Relaxed surfaces of Pd4InSb (Pnma)

Miller indices refer to the conventional cell with roughly a = 7.5 Å, b = 3.2 Å, c = 17.4 Å. A slab's termination, or an adsorbate's site, needn't be the most stable one. Unless it was free, the lattice is the bulk crystal's, which may come from another functional.

A (114) slab (20 In, 80 Pd and 20 Sb atoms), relaxed in r2SCAN:
120
Lattice="8.0215 0 0 -2.5587 20.8954 0 0 0 25.4683" pbc="T T F"
Sb 4.816 16.515 7.07
Sb 5.326 3.561 7.216
In 3.429 10.965 7.265
In 6.74 8.55 7.376
Pd 2.748 2.821 7.67
Pd 6.793 5.783 7.685
Pd 0.704 10.572 7.72
Pd 5.029 13.8 7.68
Pd -1.722 18.568 7.723
Pd 2.283 16.055 7.768
Pd 5.356 0.941 7.862
Sb 1.328 5.081 7.91
Pd 2.171 13.186 7.913
Sb -0.43 13.122 8.04
Pd 3.898 5.574 8.131
Pd 1.172 7.681 8.068
Pd 4.091 8.451 8.1
Pd -0.76 15.827 8.138
Pd 0.027 20.885 8.104
In 7.877 0.116 8.165
Pd 3.508 18.803 8.189
Pd -0.32 2.925 8.315
Pd 5.905 10.991 8.273
In 0.839 18.26 8.269
Sb 3.528 14.72 9.602
Sb 3.933 1.861 9.784
In 2.155 9.508 9.784
Pd 5.037 16.85 9.756
In 5.548 6.876 9.872
Pd 5.535 4.051 10.038
Pd -0.581 9.049 10.034
Pd 3.703 11.988 10.068
Pd 0.887 14.499 10.076
Pd 1.292 1.344 10.16
Pd 2.495 4.09 10.243
Pd 0.096 6.018 10.197
Pd 1.725 20.067 10.169
Pd 0.686 11.715 10.252
Pd -1.135 19.289 10.302
Pd 2.81 6.939 10.419
Pd 6.039 14.098 10.488
Pd 2.188 17.104 10.505
Pd 6.43 1.174 10.637
Pd 4.61 9.247 10.836
In -0.56 16.604 10.807
In 4.13 19.154 10.788
Sb -0.012 3.513 10.945
Sb 6.155 11.395 10.863
Sb 2.115 13.042 12.048
Sb 2.709 0.033 12.141
In 3.987 5.207 12.229
In 0.705 7.74 12.177
Pd 3.74 15.141 12.171
Pd 4.189 2.371 12.449
Pd 5.993 7.237 12.544
Pd 2.244 10.282 12.465
Pd 5.557 17.551 12.646
Pd 0.44 18.337 12.579
Pd -2.479 20.494 12.561
Pd -0.468 12.746 12.67
Pd 1.271 5.084 12.822
Pd -0.725 9.889 12.798
Pd 1.286 2.141 12.907
Pd 6.388 4.298 12.89
Pd 0.836 15.398 12.924
Pd 4.584 12.353 13.003
Pd 2.639 20.265 13.019
In 2.842 17.429 13.239
Sb 6.679 1.707 13.327
Pd 3.089 7.494 13.297
In 6.124 14.896 13.292
Sb 4.713 9.594 13.42
Sb -1.181 19.122 14.524
Sb 0.673 11.24 14.606
Pd 2.219 13.389 14.632
In 2.698 3.481 14.681
In -0.633 6.032 14.662
Pd 2.958 0.566 14.831
Pd 4.64 5.532 14.964
Pd 0.789 8.538 14.98
Pd 4.019 15.696 15.049
Pd -0.058 3.346 15.166
Pd 6.143 10.92 15.216
Pd 4.333 18.546 15.226
Pd 0.074 0.396 15.308
Pd 5.103 2.568 15.3
Pd -1.289 16.617 15.271
Pd 5.942 8.136 15.392
Pd 3.125 10.647 15.401
Pd -0.612 13.586 15.434
Pd 1.294 18.585 15.43
In 1.281 15.759 15.596
Pd 1.792 5.785 15.713
In 4.673 13.128 15.684
Sb 2.895 20.775 15.685
Sb 3.3 7.915 15.866
In 5.99 4.376 17.2
Pd 0.924 11.645 17.196
Pd -0.873 19.71 17.153
In 1.511 1.624 17.303
Pd 3.32 3.833 17.279
Pd -0.433 6.808 17.331
Pd 2.931 17.062 17.338
Pd 6.801 1.75 17.365
Sb -0.763 9.514 17.428
Pd 2.738 14.184 17.368
Pd 5.657 14.955 17.4
Pd 4.032 0.799 17.606
Pd 4.657 9.45 17.555
Sb 5.501 17.554 17.558
Pd 0.529 4.068 17.746
Pd 4.545 6.581 17.7
Pd 6.125 12.063 17.749
Pd 1.8 8.836 17.788
Pd 0.036 16.853 17.784
Pd 4.081 19.815 17.798
In 0.088 14.086 18.092
In 3.399 11.671 18.203
Sb 1.502 19.075 18.252
Sb 2.013 6.121 18.399

A (111) slab (16 In, 64 Pd and 16 Sb atoms), relaxed in r2SCAN:
96
Lattice="8.0215 0 0 1.3657 17.3283 0 0 0 26.0139" pbc="T T F"
Pd 7.259 4.062 7.606
Pd 3.897 14.786 7.769
In 0.771 6.208 7.94
Pd 2.126 8.629 7.899
Pd 7.307 8.382 7.954
In 9.143 14.955 8.032
Pd 5.562 1.792 8.086
Sb 5.427 16.942 8.113
Sb 8.53 10.662 8.166
Pd 2.22 12.557 8.25
Sb 4.719 8.393 8.258
Pd 2.729 1.866 8.384
Sb 8.142 1.825 8.538
Pd 7.354 13.046 8.711
Pd 5.94 6.053 8.764
In 4.19 3.998 8.914
Pd 2.682 16.859 9.04
In 4.693 12.622 9.157
Pd 3.095 6.407 9.303
Pd 6.164 10.458 9.42
Pd 7.803 16.788 9.527
Pd 1.389 4.098 9.661
Pd 3.264 10.331 9.85
Pd 5.637 15.013 9.998
Pd 6.526 3.371 10.227
Pd 0.838 8.197 10.396
Pd 2.736 14.288 10.404
Pd 4.257 1.294 10.66
Pd 0.93 11.744 10.689
Pd 5.91 7.994 10.755
Pd 1.237 1.508 11.01
In 7.493 5.775 10.976
In 7.992 14.295 11.065
Sb 3.337 8.077 11.311
Sb 4.061 16.58 11.348
Pd 4.753 5.366 11.442
Pd 6.024 12.458 11.614
Sb 6.71 1.203 11.652
Sb 7.379 9.994 11.735
In 2.824 3.44 11.976
Pd 1.902 5.948 12.032
Pd 1.455 16.322 11.972
In 3.21 12.13 12.093
Pd 4.77 10 12.451
Pd 6.517 16.336 12.526
Pd 8.08 3.622 12.66
Pd 1.783 9.762 12.865
Pd 5.189 2.865 13.04
Pd 4.198 14.464 12.974
Pd 7.604 7.566 13.149
Pd 1.307 13.707 13.354
Pd 2.87 0.992 13.488
Pd 4.617 7.328 13.563
In 6.177 5.198 13.921
Pd 7.932 1.006 14.042
Pd 7.485 11.38 13.981
In 6.563 13.888 14.038
Sb 2.009 7.334 14.279
Pd 3.364 4.871 14.4
Sb 2.678 16.125 14.362
Pd 4.634 11.962 14.572
Sb 5.327 0.748 14.666
Sb 6.05 9.251 14.703
In 1.395 3.034 14.949
In 1.894 11.553 15.038
Pd 8.15 15.82 15.004
Pd 8.457 5.585 15.325
Pd 3.477 9.335 15.259
Pd 5.13 16.035 15.354
Pd 6.651 3.04 15.61
Pd 8.549 9.131 15.618
Pd 2.861 13.958 15.787
Pd 3.75 2.315 16.016
Pd 6.123 6.997 16.164
Pd 7.998 13.23 16.353
Pd 1.584 0.541 16.487
Pd 3.224 6.87 16.594
Pd 6.292 10.921 16.711
In 4.694 4.707 16.857
Pd 6.705 0.469 16.974
In 5.198 13.331 17.1
Pd 3.447 11.276 17.25
Pd 2.033 4.283 17.303
Sb 1.245 15.504 17.476
Pd 6.658 15.462 17.63
Pd 7.167 4.771 17.764
Sb 0.857 6.666 17.848
Sb 4.668 8.935 17.756
Sb 3.961 0.386 17.901
Pd 3.825 15.537 17.927
In 0.244 2.374 17.982
Pd 7.262 8.699 18.115
Pd 2.08 8.946 18.06
In 8.616 11.12 18.074
Pd 5.49 2.542 18.245
Pd 2.128 13.266 18.408

A (110) slab (16 In, 64 Pd and 16 Sb atoms), relaxed in r2SCAN:
96
Lattice="8.0215 0 0 0 17.064 0 0 0 27.1209" pbc="T T F"
Pd 3.925 13.941 7.587
Pd 4.122 1.085 7.739
Pd 1.259 1.22 7.94
Sb 2.557 16.056 8.049
Pd 1.157 13.723 8.052
Sb 6.697 1.269 8.156
In 6.471 13.893 8.201
In 2.673 3.379 8.408
Pd 7.522 11.569 8.936
Pd 7.903 16.03 8.942
Pd 7.998 3.452 9.135
Pd 7.473 7.61 9.21
Sb 5.862 9.663 9.304
Pd 4.66 12.031 9.32
Pd 4.613 7.4 9.354
Pd 5.056 15.992 9.42
Pd 5.062 2.884 9.628
Sb 2.032 7.433 9.622
In 1.989 11.779 9.732
In 6.117 5.303 9.773
Pd 2.883 14.304 10.208
Pd 2.839 0.823 10.308
Pd 3.321 5.062 10.397
Pd 3.389 9.66 10.458
Pd 7.873 1.112 10.708
Pd 7.988 13.65 10.714
Pd 0.498 9.615 10.887
Pd 0.508 5.656 10.963
Sb 5.314 0.873 11.278
In 5.246 13.757 11.348
Sb 1.262 16.003 11.307
In 1.442 3.168 11.41
Pd 6.202 11.189 11.562
Pd 6.175 7.525 11.771
Pd 6.716 3.494 11.918
Pd 6.709 15.86 12.032
Pd 3.194 7.359 12.11
Pd 3.299 12 12.209
Pd 3.859 2.777 12.402
Pd 3.738 15.971 12.51
Sb 0.63 7.591 12.713
In 0.522 11.761 12.734
In 4.762 5.267 12.809
Sb 4.671 9.509 12.781
Pd 1.509 1.001 13.187
Pd 1.438 14.214 13.251
Pd 2.018 4.987 13.394
Pd 2.069 9.693 13.446
Pd 6.549 1.161 13.675
Pd 6.6 13.52 13.727
Pd 7.18 5.682 13.87
Pd 7.109 9.533 13.934
Sb 3.947 0.977 14.34
In 3.856 13.799 14.312
In 0.075 3.229 14.387
Sb 7.988 16.123 14.407
Pd 4.88 7.439 14.61
Pd 4.759 11.309 14.719
Pd 5.319 3.468 14.911
Pd 5.424 15.891 15.01
Pd 1.909 7.328 15.088
Pd 1.902 12.026 15.203
Pd 2.444 16.057 15.349
Pd 2.416 2.657 15.558
In 7.176 11.7 15.711
In 3.372 5.225 15.773
Sb 7.356 7.471 15.813
Sb 3.304 9.405 15.843
Pd 0.099 1.083 16.234
Pd 0.088 14.188 16.158
Pd 0.63 5.118 16.407
Pd 0.745 9.644 16.413
Pd 5.229 1.128 16.662
Pd 5.297 13.594 16.724
Pd 5.779 9.355 16.813
Pd 5.735 5.772 16.913
In 2.501 13.835 17.348
In 6.629 3.247 17.389
Pd 3.556 11.416 17.493
Sb 6.586 15.965 17.499
Pd 3.563 7.46 17.7
Sb 2.756 1.131 17.817
Pd 3.958 3.499 17.801
Pd 4.005 15.932 17.767
Pd 1.145 16.142 17.911
Pd 0.62 11.984 17.986
Pd 1.096 3.037 18.184
Pd 0.715 7.498 18.179
In 5.945 11.911 18.713
In 2.147 5.361 18.919
Sb 1.921 9.801 18.965
Pd 7.461 5.191 19.069
Sb 6.061 7.524 19.072
Pd 7.359 9.752 19.181
Pd 4.496 9.617 19.382
Pd 4.693 5.409 19.533

A (210) slab (20 In, 80 Pd and 20 Sb atoms), relaxed in r2SCAN:
120
Lattice="9.8595 0 0 0 17.064 0 0 0 25.481" pbc="T T F"
Sb 8.897 1.168 7.227
Sb 3.968 7.364 7.227
In 3.768 11.804 7.269
In 8.698 13.792 7.269
Pd 1.653 1.138 7.678
Pd 6.582 7.394 7.678
Pd 6.623 12.048 7.674
Pd 1.693 13.548 7.674
Pd 6.856 2.874 7.906
Pd 1.926 5.658 7.906
Sb 7.841 9.642 7.97
Pd 9.702 11.427 8.012
Pd 4.772 14.169 8.012
Sb 2.911 15.954 7.97
Pd 2.191 9.629 8.074
Pd 7.121 15.967 8.074
Pd 4.583 0.914 8.227
In 3.087 3.254 8.244
In 8.016 5.278 8.244
Pd 9.513 7.618 8.227
Pd 5.081 9.691 8.245
Pd 0.151 15.905 8.245
Pd 0.129 3.434 8.315
Pd 5.059 5.098 8.315
Sb 6.807 1.012 9.673
Sb 1.877 7.521 9.673
In 1.788 11.826 9.795
In 6.718 13.77 9.795
Pd 9.463 1.066 9.906
Pd 4.534 7.466 9.906
Pd 4.634 11.994 10.011
Pd 9.564 13.602 10.011
Pd 7.638 11.237 10.186
Pd 2.708 14.359 10.186
Pd 2.557 0.848 10.346
Pd 4.897 2.881 10.276
Pd 9.827 5.651 10.276
Pd 7.487 7.684 10.346
Pd 0.089 9.607 10.274
Pd 5.018 15.989 10.274
Pd 7.905 3.458 10.584
Pd 2.975 5.074 10.584
Pd 3.024 9.71 10.848
Pd 7.954 15.886 10.848
In 0.911 3.197 10.877
In 5.841 5.335 10.877
Sb 5.719 9.636 10.895
Sb 0.789 15.96 10.895
Sb 4.594 0.923 12.049
Sb 9.524 7.609 12.049
In 9.384 11.772 12.16
In 4.454 13.824 12.16
Pd 7.273 1.169 12.315
Pd 2.343 7.363 12.315
Pd 2.34 12.078 12.452
Pd 7.269 13.518 12.452
Pd 2.886 2.833 12.599
Pd 7.815 5.699 12.599
Pd 0.44 1.04 12.732
Pd 5.37 7.492 12.732
Pd 7.682 9.572 12.749
Pd 2.752 16.024 12.749
Pd 5.237 11.365 12.882
Pd 0.307 14.231 12.882
Pd 5.783 3.546 13.029
Pd 0.853 4.986 13.029
Pd 0.85 9.701 13.166
Pd 5.779 15.895 13.166
In 8.598 3.24 13.321
In 3.668 5.292 13.321
Sb 3.528 9.455 13.432
Sb 8.458 16.141 13.432
Sb 2.403 1.104 14.586
Pd 5.099 1.178 14.633
Pd 0.169 7.354 14.633
Sb 7.333 7.428 14.586
In 7.211 11.729 14.603
In 2.281 13.867 14.603
Pd 0.218 11.99 14.897
Pd 5.147 13.606 14.897
Pd 5.566 9.38 15.135
Pd 0.636 16.216 15.135
Pd 8.034 1.075 15.207
Pd 3.104 7.457 15.207
Pd 3.225 11.413 15.205
Pd 8.155 14.183 15.205
Pd 0.485 2.705 15.295
Pd 5.414 5.827 15.295
Pd 3.488 3.462 15.47
Pd 8.418 5.07 15.47
Pd 8.519 9.598 15.575
Pd 3.589 15.998 15.575
In 6.335 3.294 15.686
In 1.405 5.238 15.686
Sb 1.316 9.544 15.808
Sb 6.245 16.053 15.808
Pd 3.042 1.159 17.236
Pd 7.972 7.373 17.236
In 5.036 11.787 17.237
Pd 7.993 11.966 17.166
Pd 3.064 13.63 17.166
In 0.106 13.81 17.237
Pd 3.54 9.446 17.254
Pd 8.47 16.15 17.254
Pd 5.932 1.097 17.407
Pd 1.002 7.435 17.407
Sb 0.282 1.11 17.511
Pd 8.28 2.895 17.469
Pd 3.35 5.637 17.469
Sb 5.212 7.422 17.511
Pd 1.267 11.406 17.575
Pd 6.196 14.19 17.575
Pd 1.5 3.516 17.807
Pd 6.429 5.016 17.807
Pd 6.47 9.67 17.803
Pd 1.54 15.926 17.803
In 4.354 3.272 18.212
In 9.284 5.26 18.212
Sb 9.085 9.7 18.254
Sb 4.155 15.896 18.254

A (011) slab (16 In, 64 Pd and 16 Sb atoms), relaxed in r2SCAN:
96
Lattice="7.3068 0 0 0 17.3821 0 0 0 27.0356" pbc="T T F"
Sb 1.895 7.982 7.486
Sb 1.758 16.673 7.486
Pd 3.239 5.698 7.562
Pd 0.415 14.389 7.562
Pd 6.652 8.067 8.047
Pd 4.309 16.758 8.047
Pd 0.431 1.417 8.177
Pd 3.222 10.108 8.177
In 1.813 3.596 8.435
In 1.84 12.287 8.435
Pd 4.411 3.339 8.657
In 5.665 5.642 8.736
Pd 6.549 12.03 8.657
In 5.295 14.333 8.736
Pd 0.923 6.023 9.1
Pd 2.73 14.714 9.1
Pd 3.991 7.682 9.314
Pd 6.97 16.373 9.314
Sb 5.5 1.188 9.476
Sb 5.46 9.879 9.476
Pd 2.758 1.158 9.683
Pd 0.895 9.849 9.683
Pd 6.953 3.565 10.1
Pd 4.007 12.256 10.1
Pd 3.293 5.131 10.467
Pd 0.36 13.822 10.467
Sb 1.844 7.632 10.905
Sb 1.81 16.323 10.905
Pd 6.443 7.571 10.956
Pd 4.518 16.262 10.956
Pd 0.203 1.009 11.297
Pd 3.451 9.7 11.297
Pd 4.558 2.581 11.571
Pd 6.402 11.272 11.571
In 1.924 3.025 11.706
In 1.73 11.716 11.706
In 5.572 5.021 12.062
Pd 0.878 5.449 12.135
In 5.388 13.712 12.062
Pd 2.775 14.14 12.135
Pd 3.95 7.098 12.493
Pd 7.011 15.789 12.493
Sb 5.461 0.53 12.903
Pd 2.764 0.559 12.919
Sb 5.5 9.221 12.903
Pd 0.89 9.25 12.919
Pd 6.952 2.958 13.384
Pd 4.008 11.649 13.384
Pd 3.298 4.473 13.651
Pd 0.355 13.164 13.651
Sb 1.807 6.9 14.132
Pd 6.417 6.871 14.116
Sb 1.846 15.591 14.132
Pd 4.543 15.562 14.116
Pd 0.296 0.333 14.543
Pd 3.357 9.024 14.543
Pd 4.531 1.982 14.9
Pd 6.429 10.673 14.9
In 1.918 2.41 14.974
In 1.735 11.101 14.974
In 5.577 4.405 15.329
In 5.383 13.096 15.329
Pd 0.904 4.85 15.465
Pd 2.749 13.541 15.465
Pd 3.856 6.422 15.739
Pd 7.104 15.113 15.739
Sb 5.463 8.49 16.131
Pd 0.864 8.55 16.08
Pd 2.789 17.241 16.08
Sb 5.497 17.181 16.131
Pd 6.947 2.3 16.569
Pd 4.014 10.991 16.569
Pd 3.3 3.866 16.936
Pd 0.354 12.557 16.936
Pd 6.412 6.272 17.353
Pd 4.548 14.963 17.353
Sb 1.847 6.242 17.559
Sb 1.807 14.933 17.559
Pd 3.316 8.44 17.722
Pd 0.337 17.131 17.722
Pd 4.576 1.407 17.935
Pd 6.384 10.098 17.935
In 2.012 1.789 18.299
In 1.642 10.48 18.299
Pd 0.758 4.092 18.378
Pd 2.896 12.783 18.378
In 5.467 3.835 18.6
In 5.493 12.526 18.6
Pd 4.085 6.014 18.859
Pd 6.876 14.705 18.859
Pd 0.655 8.054 18.989
Pd 2.998 16.745 18.989
Pd 6.892 1.733 19.473
Sb 5.412 8.139 19.549
Pd 4.068 10.424 19.473
Sb 5.549 16.83 19.549

A (012) slab (16 In, 64 Pd and 16 Sb atoms), relaxed in r2SCAN with the first 36 atoms held:
96
Lattice="7.3068 0 0 0 18.303 0 0 0 27.6533" pbc="T T F"
Pd 0.371 14.765 11.799
Pd 2.78 1.245 11.879
Sb 5.473 1.25 11.881
In 5.557 5.826 11.881
Pd 3.36 10.513 11.924
Pd 0.86 6.206 12.029
Pd 6.447 12.097 12.539
Pd 3.947 7.79 12.643
In 1.75 12.477 12.686
Sb 1.834 17.053 12.686
Pd 4.527 17.058 12.688
Pd 6.936 3.538 12.769
Pd 3.282 5.015 13.342
Pd 0.874 9.798 13.422
Sb 5.487 9.803 13.424
In 5.404 14.379 13.424
Pd 0.293 0.763 13.467
Pd 2.794 14.759 13.572
Pd 4.513 2.347 14.082
In 1.903 2.727 14.229
Sb 1.82 7.303 14.229
Pd 6.433 7.308 14.231
Pd 7.013 16.343 14.186
Pd 4.024 12.091 14.312
Pd 0.371 13.568 14.884
Pd 2.78 0.048 14.965
Sb 5.473 0.053 14.967
In 5.557 4.629 14.967
Pd 3.36 9.316 15.01
Pd 0.86 5.009 15.114
Pd 6.447 10.9 15.625
Pd 3.947 6.593 15.729
In 1.75 11.28 15.772
Sb 1.834 15.856 15.772
Pd 4.527 15.861 15.774
Pd 6.936 2.341 15.855
Pd 3.19 7.127 7.609
Pd 0.443 2.617 7.682
Sb 1.896 9.431 7.925
In 1.752 4.863 8.037
Pd 6.727 0.009 8.334
Pd 4.375 4.623 8.297
Pd 6.654 9.443 8.507
Sb 5.379 2.267 8.601
In 5.636 6.911 8.704
Pd 2.788 2.326 9.015
Pd 3.184 11.441 8.992
Pd 0.425 15.825 9.036
Pd 0.888 7.185 9.135
Sb 1.806 18.19 9.328
Pd 4.009 8.858 9.635
In 1.856 13.598 9.575
Pd 6.905 4.62 9.723
Pd 6.549 13.32 9.738
Pd 4.406 18.243 9.81
Sb 5.449 11.05 10.205
In 5.327 15.618 10.198
Pd 3.268 6.155 10.342
Pd 0.266 1.878 10.393
Pd 0.854 10.98 10.399
Pd 2.769 15.945 10.554
Pd 4.577 3.49 10.968
Sb 1.816 8.541 11.144
Pd 7.023 17.512 11.135
In 1.905 3.875 11.188
Pd 6.431 8.509 11.234
Pd 4.035 13.296 11.199
Pd 0.884 8.597 16.415
In 5.435 13.257 16.447
Pd 3.271 3.816 16.451
Sb 5.497 8.569 16.518
Pd 0.278 17.87 16.529
Pd 2.767 13.599 16.636
Pd 4.502 1.125 17.108
Pd 6.466 6.131 17.24
Pd 4.038 10.956 17.294
In 1.949 1.496 17.397
Pd 7.068 15.244 17.371
Sb 1.872 6.057 17.464
Pd 0.747 3.787 17.923
Pd 0.443 12.526 17.92
Pd 2.839 17.119 17.871
Pd 3.308 8.26 18.035
In 5.441 3.484 18.062
Sb 5.508 17.214 18.29
Pd 6.441 9.972 18.502
Pd 6.843 1.234 18.586
Pd 4.507 14.78 18.606
Pd 4.155 5.675 18.657
In 1.689 10.202 18.972
Sb 1.835 14.805 18.973
Pd 0.644 7.686 19.132
Pd 2.948 12.5 19.333
In 5.58 12.366 19.486
Sb 5.413 7.717 19.73
Pd 4.163 10.048 20.03
